Relaxed structures from a DFT study of an adatom of Au on the S face on free-standing monolayer WSSe (Janus 2H)

They can include metastable forms and reference structures, such as a clean host or a free molecule. Learned potentials proposed many of the starting structures, and made any amorphous part.

A slab (AuS36Se36W36, net moment 1 μB), relaxed in r2SCAN+rVV10:
109
Lattice="19.4011 0 0 -9.7005 16.8018 0 0 0 19" pbc="T T F"
Se -0.002 1.869 6.748
Se 3.235 1.869 6.747
Se -6.465 13.064 6.747
Se 9.698 13.064 6.747
Se -8.084 15.867 6.741
Se -4.847 15.867 6.747
Se 8.08 15.867 6.748
Se 6.468 1.866 6.752
Se 9.701 1.866 6.753
Se 12.933 1.866 6.753
Se 16.166 1.866 6.753
Se -1.618 4.667 6.753
Se 1.616 4.666 6.753
Se 4.85 4.667 6.753
Se 8.084 4.666 6.753
Se 11.317 4.666 6.753
Se 14.55 4.666 6.753
Se -3.234 7.466 6.753
Se 0 7.467 6.754
Se 3.233 7.467 6.754
Se 6.466 7.467 6.754
Se 9.7 7.466 6.753
Se 12.934 7.466 6.753
Se -4.85 10.266 6.752
Se -1.617 10.267 6.754
Se 1.616 10.267 6.754
Se 4.85 10.267 6.754
Se 8.082 10.266 6.753
Se 11.317 10.265 6.752
Se -3.234 13.067 6.753
Se 0 13.067 6.754
Se 3.233 13.067 6.754
Se 6.466 13.067 6.753
Se -1.616 15.867 6.752
Se 1.616 15.867 6.754
Se 4.848 15.867 6.753
W 3.237 0.001 8.441
W 6.468 -0.001 8.449
W 19.397 0.001 8.442
W 1.616 2.797 8.449
W 4.851 2.8 8.45
W -6.467 11.199 8.449
W 9.7 11.199 8.45
W -4.852 14.002 8.449
W 8.085 14.001 8.449
W 11.317 13.996 8.441
W 9.7 -0.001 8.451
W 12.933 -0.001 8.451
W 16.166 -0.001 8.45
W -1.618 2.801 8.45
W 8.084 2.8 8.451
W 11.317 2.799 8.451
W 14.55 2.8 8.451
W -3.234 5.6 8.451
W -0.001 5.599 8.451
W 3.233 5.599 8.451
W 6.467 5.6 8.451
W 9.7 5.6 8.451
W 12.934 5.6 8.451
W -4.851 8.4 8.451
W -1.617 8.4 8.452
W 1.616 8.4 8.452
W 4.85 8.4 8.452
W 8.083 8.4 8.451
W 11.317 8.399 8.451
W -3.234 11.2 8.451
W -0.001 11.2 8.452
W 3.233 11.2 8.452
W 6.467 11.2 8.451
W -1.617 14.001 8.451
W 1.616 14.001 8.452
W 4.85 14.001 8.451
S -8.083 15.867 9.945
S -0.001 1.864 9.98
S 3.234 1.864 9.979
S 6.467 1.866 9.98
S 9.7 1.866 9.981
S 12.934 1.866 9.981
S 16.167 1.866 9.98
S -1.617 4.666 9.981
S 1.616 4.664 9.98
S 4.85 4.666 9.981
S 8.084 4.666 9.981
S 11.317 4.666 9.981
S 14.55 4.666 9.981
S -3.234 7.466 9.981
S 0 7.466 9.982
S 3.233 7.466 9.982
S 6.467 7.466 9.982
S 9.7 7.466 9.981
S 12.933 7.466 9.981
S -4.851 10.267 9.981
S -1.618 10.267 9.982
S 1.616 10.267 9.982
S 4.85 10.267 9.982
S 8.084 10.267 9.981
S 11.317 10.267 9.98
S -6.469 13.067 9.979
S -3.236 13.068 9.98
S -0.001 13.067 9.982
S 3.234 13.067 9.982
S 6.469 13.068 9.98
S 9.702 13.067 9.979
S -4.852 15.869 9.979
S -1.617 15.868 9.981
S 1.616 15.868 9.982
S 4.85 15.868 9.981
S 8.084 15.869 9.98
Au -8.042 15.848 12.259

A slab (AuS36Se36W36, net moment 1 μB), relaxed in HSE06:
109
Lattice="19.3317 0 0 -9.6658 16.7417 0 0 0 19" pbc="T T F"
Se 0 1.859 6.699
Se 3.223 1.859 6.699
Se 6.445 1.86 6.698
Se 9.666 1.86 6.697
Se 12.888 1.86 6.697
Se 16.11 1.86 6.698
Se 1.611 4.649 6.699
Se -1.611 4.65 6.698
Se 4.833 4.65 6.698
Se 8.055 4.65 6.697
Se 11.277 4.65 6.697
Se 14.499 4.65 6.697
Se -3.221 7.44 6.697
Se 0.001 7.44 6.698
Se 3.222 7.44 6.698
Se 6.444 7.441 6.697
Se 9.666 7.44 6.697
Se 12.888 7.44 6.697
Se -4.832 10.231 6.698
Se -1.611 10.231 6.698
Se 1.612 10.231 6.698
Se 4.834 10.231 6.698
Se 8.055 10.231 6.698
Se 11.277 10.23 6.698
Se -6.444 13.021 6.699
Se -3.223 13.022 6.699
Se 0 13.021 6.698
Se 3.223 13.021 6.698
Se 6.446 13.022 6.699
Se 9.667 13.021 6.699
Se -8.054 15.811 6.698
Se -4.832 15.812 6.699
Se -1.61 15.811 6.698
Se 1.611 15.811 6.697
Se 4.833 15.811 6.698
Se 8.055 15.812 6.699
W -0.001 0 8.393
W 3.224 0 8.394
W 6.446 0 8.392
W 9.667 0 8.391
W 12.888 0 8.391
W 16.108 0 8.392
W -1.612 2.791 8.392
W 1.611 2.789 8.393
W 4.835 2.791 8.392
W 8.056 2.79 8.391
W 11.277 2.79 8.39
W 14.499 2.79 8.391
W -3.222 5.58 8.391
W 0 5.58 8.392
W 3.223 5.58 8.392
W 6.445 5.581 8.391
W 9.666 5.58 8.39
W 12.888 5.58 8.39
W -4.832 8.37 8.391
W -1.611 8.37 8.391
W 1.611 8.37 8.391
W 4.834 8.371 8.391
W 8.055 8.37 8.391
W 11.277 8.37 8.391
W -6.443 11.159 8.392
W -3.222 11.161 8.392
W 0 11.161 8.391
W 3.223 11.161 8.391
W 6.445 11.161 8.392
W 9.666 11.159 8.392
W -8.054 13.95 8.394
W -4.833 13.951 8.393
W -1.61 13.951 8.392
W 1.611 13.951 8.391
W 4.834 13.951 8.392
W 8.056 13.952 8.394
S -0.002 1.862 9.92
S 3.224 1.862 9.92
S 6.446 1.861 9.918
S 9.667 1.86 9.917
S 12.888 1.86 9.917
S 16.108 1.861 9.918
S -1.611 4.651 9.918
S 1.611 4.651 9.918
S 4.834 4.651 9.918
S 8.056 4.65 9.917
S 11.277 4.65 9.916
S 14.499 4.65 9.917
S -3.222 7.44 9.917
S 0 7.44 9.917
S 3.223 7.441 9.917
S 6.445 7.44 9.917
S 9.666 7.44 9.917
S 12.888 7.44 9.917
S -4.832 10.229 9.918
S -1.61 10.23 9.917
S 1.612 10.231 9.917
S 4.833 10.231 9.918
S 8.055 10.229 9.918
S 11.277 10.228 9.918
S -6.442 13.018 9.92
S -3.221 13.021 9.918
S 0.001 13.021 9.917
S 3.222 13.021 9.917
S 6.444 13.021 9.918
S 9.665 13.018 9.92
S -8.054 15.811 9.909
S -4.829 15.812 9.92
S -1.609 15.811 9.918
S 1.611 15.811 9.917
S 4.832 15.812 9.918
S 8.052 15.812 9.92
Au -8.049 15.816 12.303

A slab (AuS36Se36W36, charge -1), relaxed in r2SCAN+rVV10:
109
Lattice="19.4011 0 0 -9.7005 16.8018 0 0 0 19" pbc="T T F"
Se 0.001 1.863 6.832
Se 3.234 1.857 6.843
Se 6.467 1.863 6.833
Se 9.7 1.866 6.833
Se 12.934 1.866 6.831
Se 16.168 1.866 6.832
Se -1.614 4.668 6.833
Se 1.62 4.661 6.841
Se 4.848 4.661 6.842
Se 8.082 4.668 6.834
Se 11.317 4.667 6.831
Se 14.552 4.667 6.83
Se -3.231 7.469 6.833
Se 0.002 7.468 6.839
Se 3.234 7.466 6.842
Se 6.467 7.468 6.84
Se 9.699 7.469 6.833
Se 12.934 7.467 6.832
Se -4.853 10.27 6.832
Se -1.621 10.273 6.841
Se 1.616 10.268 6.842
Se 4.852 10.268 6.842
Se 8.089 10.273 6.842
Se 11.322 10.27 6.832
Se -6.466 13.085 6.826
Se -3.241 13.072 6.843
Se -0.007 13.069 6.842
Se 3.234 13.067 6.84
Se 6.475 13.069 6.842
Se 9.71 13.073 6.843
Se -8.069 15.859 6.83
Se -4.864 15.86 6.832
Se -1.62 15.869 6.833
Se 1.617 15.865 6.834
Se 4.851 15.865 6.834
Se 8.088 15.869 6.832
W 9.702 0 8.53
W 12.935 -0.001 8.53
W 16.167 0 8.529
W -1.617 2.801 8.529
W 1.613 2.792 8.537
W 4.854 2.792 8.538
W 8.085 2.801 8.53
W 11.318 2.8 8.528
W 14.551 2.8 8.528
W -3.233 5.601 8.53
W 0.001 5.599 8.535
W 3.234 5.599 8.539
W 6.467 5.599 8.535
W 9.701 5.601 8.53
W 12.934 5.599 8.528
W -4.849 8.398 8.528
W -1.617 8.402 8.535
W 1.617 8.401 8.538
W 4.851 8.401 8.538
W 8.086 8.402 8.535
W 11.317 8.398 8.528
W -6.466 11.216 8.518
W -3.243 11.201 8.537
W -0.001 11.202 8.539
W 3.234 11.201 8.539
W 6.47 11.202 8.539
W 9.711 11.202 8.537
W -8.065 14.008 8.55
W -1.622 14.009 8.538
W 1.616 14.001 8.536
W 4.852 14.001 8.535
W 8.09 14.009 8.538
W -9.69 16.796 8.52
W -3.242 16.797 8.522
W -4.867 14.006 8.55
W -6.468 16.786 8.55
S -0.005 1.857 10.062
S 3.234 1.863 10.072
S 6.472 1.858 10.063
S 9.702 1.867 10.057
S 12.935 1.867 10.059
S 16.167 1.867 10.057
S -1.617 4.665 10.062
S 1.616 4.662 10.065
S 4.852 4.662 10.066
S 8.085 4.666 10.062
S 11.318 4.666 10.059
S 14.551 4.666 10.058
S -3.235 7.467 10.062
S -0.001 7.466 10.065
S 3.234 7.466 10.068
S 6.469 7.467 10.065
S 9.703 7.467 10.062
S 12.935 7.466 10.056
S -4.862 10.268 10.061
S -1.622 10.269 10.065
S 1.616 10.268 10.069
S 4.852 10.268 10.069
S 8.091 10.269 10.065
S 11.33 10.268 10.062
S -6.466 13.094 10.102
S -3.238 13.069 10.073
S -0.004 13.071 10.066
S 3.234 13.069 10.066
S 6.472 13.072 10.066
S 9.706 13.07 10.073
S -8.065 15.857 10.097
S -4.868 15.858 10.096
S -1.622 15.877 10.063
S 1.616 15.87 10.063
S 4.852 15.87 10.063
S 8.09 15.878 10.062
Au -6.485 14.869 12.174

A slab (AuS36Se36W36, charge -1), relaxed in r2SCAN+rVV10:
109
Lattice="19.4011 0 0 -9.7005 16.8018 0 0 0 19" pbc="T T F"
Se -0.008 1.869 6.842
Se 3.224 1.875 6.831
Se 6.458 1.878 6.832
Se 9.692 1.878 6.83
Se 12.926 1.878 6.832
Se 16.16 1.875 6.831
Se -1.623 4.672 6.841
Se 1.606 4.672 6.841
Se 4.839 4.68 6.833
Se 8.075 4.679 6.83
Se 11.309 4.679 6.83
Se 14.545 4.68 6.833
Se -3.241 7.479 6.839
Se -0.009 7.478 6.841
Se 3.224 7.479 6.839
Se 6.456 7.481 6.832
Se 9.692 7.479 6.831
Se 12.928 7.481 6.832
Se -4.863 10.284 6.841
Se -1.626 10.28 6.841
Se 1.609 10.28 6.841
Se 4.846 10.284 6.841
Se 8.078 10.281 6.831
Se 11.306 10.281 6.831
Se -6.484 13.084 6.842
Se -3.249 13.081 6.841
Se -0.009 13.078 6.839
Se 3.232 13.081 6.841
Se 6.467 13.084 6.841
Se 9.692 13.096 6.828
Se -8.106 15.872 6.828
Se -4.862 15.881 6.831
Se -1.626 15.877 6.833
Se 1.609 15.877 6.833
Se 4.845 15.881 6.831
Se 8.09 15.872 6.828
W 3.214 0.005 8.519
W 6.46 0.012 8.528
W 9.692 0.011 8.53
W 12.924 0.012 8.528
W 16.17 0.005 8.519
W 1.612 2.803 8.537
W 4.843 2.813 8.528
W 8.076 2.812 8.527
W 11.308 2.812 8.527
W 14.541 2.813 8.528
W 17.772 2.803 8.537
W -0.009 5.61 8.538
W 3.224 5.611 8.534
W 6.458 5.612 8.529
W 9.692 5.611 8.527
W 12.926 5.612 8.529
W 16.159 5.611 8.534
W -1.625 8.412 8.538
W 1.608 8.412 8.538
W 4.843 8.413 8.534
W 8.075 8.411 8.528
W 11.309 8.411 8.528
W 14.541 8.413 8.534
W -3.244 11.214 8.538
W -0.009 11.213 8.538
W 3.227 11.214 8.538
W 6.468 11.213 8.536
W 9.692 11.225 8.518
W 12.916 11.213 8.536
W -4.864 14.021 8.537
W -1.627 14.013 8.535
W 1.61 14.013 8.534
W 4.847 14.02 8.536
W 8.09 14.021 8.549
W 11.294 14.022 8.549
W 9.693 16.796 8.549
S -0.009 1.874 10.072
S 3.23 1.869 10.062
S 6.46 1.879 10.056
S 9.692 1.879 10.058
S 12.925 1.879 10.056
S 16.154 1.868 10.061
S -1.627 4.673 10.065
S 1.61 4.673 10.065
S 4.843 4.677 10.062
S 8.076 4.678 10.058
S 11.308 4.678 10.058
S 14.541 4.677 10.062
S -3.244 7.478 10.065
S -0.009 7.478 10.068
S 3.226 7.478 10.065
S 6.46 7.479 10.061
S 9.692 7.478 10.056
S 12.923 7.479 10.062
S -4.865 10.281 10.065
S -1.626 10.28 10.068
S 1.609 10.28 10.068
S 4.847 10.281 10.064
S 8.086 10.279 10.061
S 11.298 10.279 10.061
S -6.48 13.082 10.071
S -3.246 13.084 10.065
S -0.009 13.081 10.065
S 3.229 13.083 10.065
S 6.462 13.082 10.071
S 9.692 13.102 10.097
S -8.112 15.868 10.097
S -4.865 15.889 10.061
S -1.626 15.881 10.062
S 1.609 15.881 10.062
S 4.848 15.889 10.061
S 8.095 15.868 10.097
Au 9.701 14.946 12.172

A slab (AuS36Se36W36, charge -1), relaxed in HSE06:
109
Lattice="19.3317 0 0 -9.6658 16.7417 0 0 0 19" pbc="T T F"
Se 0 1.849 6.781
Se 3.221 1.854 6.771
Se 6.443 1.86 6.769
Se 9.666 1.86 6.767
Se 12.889 1.86 6.769
Se 16.111 1.854 6.771
Se -1.609 4.643 6.778
Se 1.609 4.643 6.778
Se 4.831 4.65 6.77
Se 8.055 4.651 6.767
Se 11.278 4.651 6.767
Se 14.502 4.65 6.77
Se -3.221 7.441 6.776
Se 0 7.439 6.778
Se 3.221 7.441 6.776
Se 6.443 7.443 6.77
Se 9.666 7.441 6.769
Se 12.889 7.443 6.77
Se -4.838 10.236 6.778
Se -1.612 10.232 6.778
Se 1.612 10.232 6.778
Se 4.838 10.236 6.778
Se 8.06 10.235 6.771
Se 11.272 10.235 6.771
Se -6.453 13.027 6.781
Se -3.229 13.023 6.778
Se 0 13.02 6.776
Se 3.229 13.023 6.778
Se 6.453 13.027 6.781
Se 9.666 13.039 6.768
Se -8.07 15.802 6.769
Se -4.838 15.814 6.772
Se -1.612 15.809 6.77
Se 1.612 15.809 6.77
Se 4.839 15.814 6.771
Se 8.071 15.802 6.768
W 6.445 0.001 8.462
W 9.666 0 8.462
W 12.887 0.001 8.462
W 1.615 2.783 8.47
W 4.834 2.791 8.462
W 8.056 2.791 8.46
W 11.276 2.791 8.46
W 14.498 2.791 8.462
W 17.717 2.783 8.47
W -3.221 5.579 8.467
W 0 5.578 8.47
W 3.222 5.579 8.467
W 6.444 5.581 8.462
W 9.666 5.58 8.46
W 12.888 5.581 8.462
W -4.834 8.372 8.467
W -1.611 8.371 8.47
W 1.611 8.371 8.47
W 4.834 8.372 8.467
W 8.055 8.369 8.462
W 11.277 8.369 8.462
W -3.224 11.162 8.471
W 0 11.161 8.47
W 3.224 11.162 8.47
W 6.453 11.161 8.47
W 9.666 11.176 8.457
W 12.879 11.161 8.47
W -4.837 13.959 8.471
W -1.612 13.952 8.467
W 1.613 13.952 8.467
W 4.838 13.959 8.47
W 8.071 13.96 8.485
W 11.261 13.96 8.485
W -6.456 16.734 8.457
W 6.457 16.734 8.457
W 9.666 16.724 8.485
S 0 1.858 10.001
S 3.228 1.851 9.993
S 6.446 1.861 9.986
S 9.666 1.861 9.987
S 12.886 1.861 9.986
S 16.104 1.851 9.992
S -1.612 4.646 9.994
S 1.613 4.646 9.994
S 4.834 4.649 9.991
S 8.056 4.65 9.987
S 11.276 4.65 9.987
S 14.498 4.649 9.991
S -3.223 7.44 9.993
S 0 7.44 9.996
S 3.224 7.44 9.993
S 6.446 7.44 9.991
S 9.666 7.439 9.986
S 12.886 7.44 9.991
S -4.838 10.232 9.994
S -1.611 10.231 9.996
S 1.612 10.231 9.996
S 4.838 10.232 9.994
S 8.066 10.231 9.992
S 11.266 10.231 9.993
S -6.446 13.022 10.001
S -3.225 13.025 9.994
S 0 13.023 9.993
S 3.226 13.025 9.994
S 6.446 13.022 10.001
S 9.666 13.047 10.031
S -8.077 15.799 10.03
S -4.838 15.821 9.993
S -1.611 15.813 9.991
S 1.612 15.813 9.991
S 4.838 15.821 9.992
S 8.077 15.799 10.03
Au 9.664 14.877 12.233

A slab (AuS36Se36W36, charge +1), relaxed in r2SCAN+rVV10:
109
Lattice="19.4011 0 0 -9.7005 16.8018 0 0 0 19" pbc="T T F"
Se 0.004 1.876 6.818
Se 3.234 1.867 6.821
Se 6.467 1.868 6.813
Se 9.701 1.868 6.813
Se 12.935 1.867 6.819
Se 16.166 1.877 6.816
Se -1.616 4.669 6.817
Se 1.619 4.669 6.816
Se 4.852 4.666 6.813
Se 8.084 4.667 6.812
Se 11.317 4.667 6.812
Se 14.549 4.67 6.815
Se -3.233 7.468 6.811
Se 0 7.467 6.811
Se 3.234 7.467 6.812
Se 6.468 7.467 6.812
Se 9.7 7.467 6.812
Se 12.934 7.467 6.812
Se -4.849 10.267 6.811
Se -1.616 10.268 6.81
Se 1.616 10.267 6.811
Se 4.849 10.265 6.815
Se 8.085 10.267 6.819
Se 11.319 10.264 6.815
Se -6.464 13.067 6.818
Se -3.232 13.068 6.811
Se 0 13.068 6.811
Se 3.232 13.067 6.816
Se 6.461 13.06 6.815
Se 9.709 13.059 6.816
Se -8.073 15.866 6.817
Se -4.847 15.869 6.816
Se -1.616 15.869 6.812
Se 1.614 15.869 6.815
Se 4.842 15.867 6.816
Se 8.085 15.868 6.838
W 0.03 0.016 8.519
W 6.47 0.002 8.513
W 9.699 0.002 8.512
W 16.14 0.017 8.517
W -1.616 2.802 8.52
W 1.618 2.807 8.52
W 4.853 2.802 8.515
W 8.084 2.801 8.511
W 11.316 2.801 8.514
W 14.551 2.807 8.519
W -3.235 5.603 8.513
W 0.002 5.603 8.513
W 3.237 5.602 8.513
W 6.468 5.6 8.511
W 9.701 5.6 8.511
W 12.932 5.602 8.512
W -4.85 8.401 8.51
W -1.616 8.401 8.51
W 1.617 8.401 8.51
W 4.851 8.398 8.512
W 8.084 8.398 8.514
W 11.317 8.398 8.512
W -6.465 11.198 8.513
W -3.233 11.201 8.51
W 0 11.201 8.51
W 3.232 11.199 8.512
W 6.462 11.197 8.518
W 9.707 11.196 8.519
W -8.081 14 8.52
W -4.846 14.001 8.514
W -1.616 14.002 8.511
W 1.615 14.002 8.513
W 4.849 14 8.517
W 8.085 13.968 8.517
W -6.461 16.8 8.52
W 3.228 16.799 8.518
S 0.005 1.878 10.05
S 3.239 1.87 10.047
S 6.47 1.868 10.044
S 9.699 1.868 10.043
S 12.931 1.87 10.045
S 16.163 1.878 10.049
S -1.617 4.674 10.044
S 1.62 4.676 10.045
S 4.853 4.669 10.043
S 8.084 4.667 10.041
S 11.316 4.668 10.043
S 14.548 4.675 10.044
S -3.233 7.47 10.041
S 0 7.47 10.042
S 3.234 7.468 10.042
S 6.467 7.465 10.043
S 9.701 7.465 10.043
S 12.935 7.468 10.042
S -4.847 10.266 10.042
S -1.616 10.268 10.04
S 1.615 10.267 10.041
S 4.845 10.262 10.044
S 8.084 10.262 10.045
S 11.324 10.26 10.045
S -6.46 13.064 10.045
S -3.23 13.067 10.042
S -0.001 13.067 10.041
S 3.229 13.065 10.043
S 6.461 13.058 10.048
S 9.708 13.057 10.049
S -8.071 15.866 10.05
S -4.841 15.867 10.045
S -1.616 15.868 10.042
S 1.609 15.867 10.044
S 4.84 15.867 10.048
S 8.085 15.867 9.96
Au 8.085 15.864 12.19

A slab (AuS36Se36W36, charge +1), relaxed in r2SCAN+rVV10:
109
Lattice="19.4011 0 0 -9.7005 16.8018 0 0 0 19" pbc="T T F"
Se 0.001 1.877 7.033
Se 3.239 1.869 7.028
Se 6.469 1.867 7.023
Se 9.702 1.868 7.018
Se 12.934 1.868 7.022
Se 16.164 1.869 7.027
Se -1.618 4.671 7.026
Se 1.619 4.669 7.027
Se 4.852 4.667 7.023
Se 8.085 4.667 7.018
Se 11.318 4.667 7.017
Se 14.55 4.668 7.022
Se -3.234 7.469 7.019
Se 0 7.468 7.021
Se 3.234 7.468 7.019
Se 6.468 7.466 7.018
Se 9.7 7.467 7.018
Se 12.933 7.467 7.018
Se -4.85 10.267 7.019
Se -1.616 10.268 7.018
Se 1.617 10.268 7.018
Se 4.849 10.266 7.019
Se 8.084 10.266 7.023
Se 11.317 10.266 7.022
Se -6.465 13.064 7.027
Se -3.233 13.068 7.021
Se 0.001 13.068 7.019
Se 3.233 13.068 7.021
Se 6.465 13.064 7.026
Se 9.7 13.061 7.028
Se -8.073 15.861 7.033
Se -4.846 15.868 7.027
Se -1.615 15.868 7.02
Se 1.617 15.868 7.019
Se 4.848 15.868 7.027
Se 8.075 15.862 7.032
W 0 -0.002 8.703
W 3.247 0.004 8.732
W 6.473 0 8.722
W 9.702 0.001 8.718
W 12.93 0 8.722
W 16.157 0.004 8.731
W 1.628 2.808 8.732
W 4.856 2.802 8.726
W 8.087 2.801 8.719
W 11.316 2.802 8.718
W 14.546 2.803 8.725
W 17.774 2.809 8.732
W -3.236 5.605 8.721
W 0.001 5.604 8.724
W 3.236 5.604 8.722
W 6.47 5.601 8.718
W 9.701 5.6 8.716
W 12.932 5.602 8.718
W -4.851 8.4 8.717
W -1.617 8.402 8.718
W 1.617 8.402 8.718
W 4.852 8.399 8.718
W 8.084 8.398 8.718
W 11.317 8.398 8.718
W -6.465 11.196 8.722
W -3.233 11.2 8.718
W 0 11.201 8.717
W 3.233 11.2 8.718
W 6.464 11.196 8.722
W 9.7 11.194 8.726
W -4.847 13.999 8.725
W -1.615 14.002 8.719
W 1.616 14.002 8.718
W 4.848 13.999 8.724
W 8.081 13.989 8.732
W 11.32 13.986 8.732
S 0 1.89 10.248
S 9.702 1.868 10.249
S 8.087 4.668 10.248
S 11.316 4.668 10.248
S -3.235 7.472 10.249
S 3.235 7.471 10.249
S 6.468 7.466 10.249
S 9.701 7.464 10.248
S 12.933 7.467 10.248
S -4.847 10.263 10.249
S -1.616 10.268 10.248
S 1.616 10.268 10.248
S 4.847 10.264 10.249
S 0.001 13.067 10.249
S -8.062 15.854 10.248
S -1.611 15.868 10.25
S 1.613 15.868 10.249
S 8.065 15.856 10.25
S 3.243 1.871 10.255
S 6.475 1.867 10.252
S 12.928 1.868 10.251
S 16.159 1.872 10.254
S -1.622 4.682 10.255
S 1.622 4.681 10.255
S 4.855 4.672 10.252
S 14.547 4.673 10.251
S 0 7.473 10.25
S 8.08 10.26 10.252
S 11.32 10.26 10.252
S -6.456 13.055 10.256
S -3.228 13.065 10.251
S 3.229 13.065 10.25
S 6.457 13.056 10.255
S 9.7 13.057 10.255
S -4.834 15.865 10.256
S 4.837 15.865 10.254
Au 0.036 0.009 11.983

A slab (AuS36Se36W36, charge +1), relaxed in HSE06:
109
Lattice="19.3317 0 0 -9.6658 16.7417 0 0 0 19" pbc="T T F"
Se 0.003 1.867 6.797
Se 3.222 1.86 6.795
Se 6.444 1.861 6.787
Se 9.666 1.861 6.787
Se 12.888 1.86 6.795
Se 16.107 1.867 6.797
Se 4.834 4.65 6.787
Se 11.276 4.65 6.787
Se -1.611 4.651 6.793
Se 1.613 4.652 6.791
Se 8.055 4.65 6.786
Se 14.497 4.652 6.79
Se -3.222 7.441 6.786
Se 0 7.441 6.786
Se 3.223 7.44 6.786
Se 6.445 7.44 6.787
Se 9.665 7.44 6.787
Se 12.887 7.44 6.786
Se -4.833 10.23 6.786
Se -1.611 10.231 6.785
Se 1.611 10.23 6.786
Se 4.832 10.228 6.79
Se 8.055 10.231 6.795
Se 11.278 10.228 6.79
Se -6.443 13.021 6.793
Se -3.221 13.021 6.786
Se 0 13.021 6.786
Se 3.221 13.021 6.793
Se 6.44 13.015 6.797
Se 9.671 13.015 6.797
Se -8.047 15.811 6.797
Se -4.83 15.812 6.791
Se -1.611 15.812 6.786
Se 1.609 15.812 6.79
Se 4.826 15.811 6.797
Se 8.055 15.811 6.827
W 0.028 0.016 8.498
W 6.447 0.001 8.483
W 9.664 0.001 8.483
W 16.082 0.016 8.498
W -1.611 2.793 8.493
W 1.613 2.797 8.491
W 4.835 2.791 8.485
W 8.055 2.791 8.481
W 11.275 2.791 8.484
W 14.497 2.797 8.491
W -3.223 5.583 8.484
W 0.002 5.583 8.484
W 3.225 5.582 8.483
W 6.445 5.58 8.481
W 9.665 5.58 8.481
W 12.885 5.582 8.482
W -4.833 8.371 8.481
W -1.611 8.371 8.48
W 1.611 8.371 8.481
W 4.833 8.368 8.482
W 8.055 8.368 8.484
W 11.277 8.368 8.482
W -6.442 11.158 8.484
W -3.221 11.161 8.48
W 0 11.161 8.48
W 3.22 11.158 8.484
W 6.439 11.156 8.491
W 9.671 11.156 8.491
W -8.052 13.95 8.493
W 4.831 13.95 8.492
W 8.055 13.919 8.498
W -4.829 13.951 8.484
W -1.611 13.951 8.481
W 1.608 13.951 8.484
W -6.436 16.739 8.491
W 3.215 16.739 8.491
S 0.007 1.876 10.02
S 3.228 1.864 10.014
S 6.447 1.861 10.01
S 9.663 1.861 10.01
S 12.882 1.863 10.014
S 16.103 1.876 10.019
S -1.611 4.659 10.012
S 1.615 4.66 10.012
S 4.836 4.652 10.01
S 8.055 4.65 10.008
S 11.275 4.652 10.01
S 14.495 4.66 10.012
S -3.222 7.444 10.008
S 0 7.444 10.008
S 3.222 7.441 10.009
S 6.444 7.438 10.01
S 9.666 7.438 10.009
S 12.888 7.441 10.009
S -4.83 10.229 10.008
S -1.611 10.231 10.006
S 1.608 10.229 10.008
S 4.827 10.223 10.012
S 8.055 10.224 10.014
S 11.284 10.223 10.012
S -6.436 13.016 10.012
S -3.219 13.019 10.008
S -0.003 13.019 10.008
S 3.214 13.017 10.012
S 6.434 13.007 10.019
S 9.676 13.007 10.019
S -8.037 15.809 10.02
S -4.822 15.81 10.012
S -1.611 15.811 10.009
S 1.601 15.81 10.012
S 4.816 15.809 10.019
S 8.055 15.811 9.955
Au 8.056 15.809 12.215

A slab (AuS36Se36W36, charge +1), relaxed in HSE06:
109
Lattice="19.3317 0 0 -9.6658 16.7417 0 0 0 19" pbc="T T F"
Se -0.018 1.867 6.942
Se 3.22 1.858 6.931
Se 6.437 1.855 6.934
Se 9.658 1.855 6.93
Se 12.878 1.856 6.933
Se 16.1 1.86 6.942
Se -1.625 4.645 6.946
Se 4.825 4.646 6.934
Se 8.047 4.645 6.931
Se 11.269 4.646 6.932
Se 14.49 4.645 6.939
Se 1.601 4.652 6.934
Se -3.233 7.435 6.937
Se -0.012 7.435 6.935
Se 3.213 7.437 6.93
Se 6.436 7.435 6.93
Se 9.658 7.435 6.932
Se 12.878 7.434 6.936
Se -4.843 10.223 6.937
Se -1.622 10.224 6.933
Se 1.6 10.225 6.928
Se 4.824 10.224 6.928
Se 8.048 10.223 6.933
Se 11.268 10.225 6.939
Se -6.455 13.011 6.946
Se -3.232 13.013 6.935
Se -0.01 13.014 6.929
Se 3.211 13.014 6.926
Se 6.434 13.012 6.93
Se 9.661 13.012 6.942
Se -8.058 15.791 6.941
Se -4.836 15.801 6.935
Se -1.618 15.805 6.93
Se 1.601 15.806 6.928
Se 4.82 15.806 6.93
Se 8.035 15.799 6.925
W 3.222 -0.001 8.626
W 1.612 2.79 8.626
W 4.829 2.787 8.632
W 8.048 2.785 8.626
W 11.266 2.785 8.626
W 14.484 2.784 8.634
W 17.698 2.792 8.649
W -0.008 5.577 8.634
W 3.213 5.578 8.628
W 6.437 5.576 8.626
W 9.657 5.574 8.626
W 12.877 5.574 8.631
W 16.097 5.579 8.636
W -1.621 8.366 8.63
W 1.602 8.366 8.625
W 4.825 8.365 8.624
W 8.046 8.363 8.626
W 11.267 8.364 8.631
W 14.488 8.364 8.632
W -3.231 11.154 8.63
W -0.009 11.155 8.624
W 3.212 11.155 8.622
W 6.434 11.153 8.625
W 9.654 11.151 8.634
W 12.88 11.15 8.636
W -4.84 13.945 8.634
W -1.619 13.945 8.625
W 1.602 13.945 8.622
W 4.821 13.944 8.622
W 8.042 13.945 8.628
W 11.268 13.93 8.648
W -3.228 16.734 8.628
W -0.008 16.736 8.624
W 3.21 16.736 8.625
W 6.432 16.732 8.628
W 9.647 16.729 8.609
S 0.012 1.842 10.142
S 4.822 10.225 10.15
S 3.211 13.014 10.149
S -8.064 15.829 10.144
S 1.601 15.804 10.15
S 8.041 15.803 10.148
S 16.086 1.847 10.159
S 3.214 1.854 10.15
S 6.442 1.854 10.153
S 9.658 1.853 10.152
S 12.871 1.852 10.155
S 8.047 4.645 10.153
S 11.265 4.644 10.155
S 14.484 4.645 10.161
S -1.624 4.658 10.163
S 1.607 4.652 10.155
S 4.827 4.651 10.153
S -3.233 7.44 10.159
S -0.007 7.44 10.156
S 3.215 7.44 10.152
S 6.435 7.436 10.152
S 9.655 7.433 10.155
S 12.877 7.434 10.158
S -4.839 10.221 10.159
S -1.618 10.226 10.155
S 1.603 10.227 10.15
S 8.04 10.22 10.155
S 11.266 10.22 10.161
S -6.443 13.005 10.163
S -3.225 13.014 10.156
S -0.007 13.015 10.15
S 6.429 13.012 10.151
S 9.644 13.006 10.159
S -4.833 15.806 10.156
S -1.615 15.805 10.152
S 4.818 15.802 10.151
Au 1.071 0.641 12.075
